OsGaCl6 (R-3m)

OsGaCl6 was derived from OsTlCl6 (R-3m; itself a constructed crystal) by replacing Tl by Ga.

Method
r2SCAN: meta-GGA DFT (our DFT code), gave the structure
HSE12: hybrid DFT (VASP), at the r2SCAN geometry
PBEsol: plane-wave DFT (our DFT code), relaxed for itself

Computing times, on virtual CPUs of a shared Intel Xeon server
Method | k-points | One run
r2SCAN (our DFT code) | 4×4×4 | 2.6 min on 2 CPUs
PBEsol (our DFT code) | 4×4×4 | 2.9 min on 1 CPU
MVS (VASP) | 4×4×4 | not given
r2SCAN+rVV10 (our DFT code) | 4×4×4 | 82 s on 2 CPUs
HSE12 (VASP) | 2×2×2 | not given
One run is the wall time to compute the 16-atom cell from scratch, at fixed geometry with those k-points, plus any analysis of its bands, orbitals and charges, which differs between methods.

The cell's proportions changed by 68% as it relaxed. Spin-orbit coupling is left out of the properties listed below, though the crystal holds Os. HSE12 is a refit of the screened hybrid HSE06, with more exact exchange. Bulk OsGaCl6 was computed with one antiparallel order, which can lower its symmetry. At its relaxed geometry under PBEsol, the parallel order ends about 45 meV per magnetic atom lower, so the moment, gap and stability given are not the ground state's. A review of the runs doubts the band gap from r2SCAN (our DFT code) and r2SCAN+rVV10 (our DFT code), as the run may have ended in a false, metastable or unconverged electronic or spin state.

Properties
Property | Method and value
Band gap (eV) | r2SCAN gives 0.00, HSE12 gives 1.40, PBEsol gives 0.00
Formation energy (eV/atom) | r2SCAN gives −0.822, PBEsol gives −0.710
Volume per atom (Å³) | r2SCAN gives 33.18, PBEsol gives 33.79

It has no band gap in r2SCAN. In VASP, PBEsol gives a volume per atom of 32.48 Å³ (while in our DFT code it gives 33.79 Å³). The machine-learned potential PET-OMat-S disagrees on the volume per atom, giving 36.83 Å³. r2SCAN+rVV10 in our DFT code disagrees on the volume per atom, giving 30.56 Å³. The hybrid HSE06 in the program VASP has no result, as it failed a test of convergence.

Stability
At 0 K, r2SCAN finds it unstable in this magnetic order.

Structure
data_OsGaCl6
_symmetry_space_group_name_H-M 'R-3m'
_symmetry_Int_Tables_number 166
_cell_length_a 12.203
_cell_length_b 12.203
_cell_length_c 6.175
_cell_angle_alpha 90
_cell_angle_beta 90
_cell_angle_gamma 120
loop_
_atom_site_label
_atom_site_fract_x
_atom_site_fract_y
_atom_site_fract_z
Cl1 0.1712 0.0856 0.2532
Os1 0 0 0.5
Ga1 0 0 0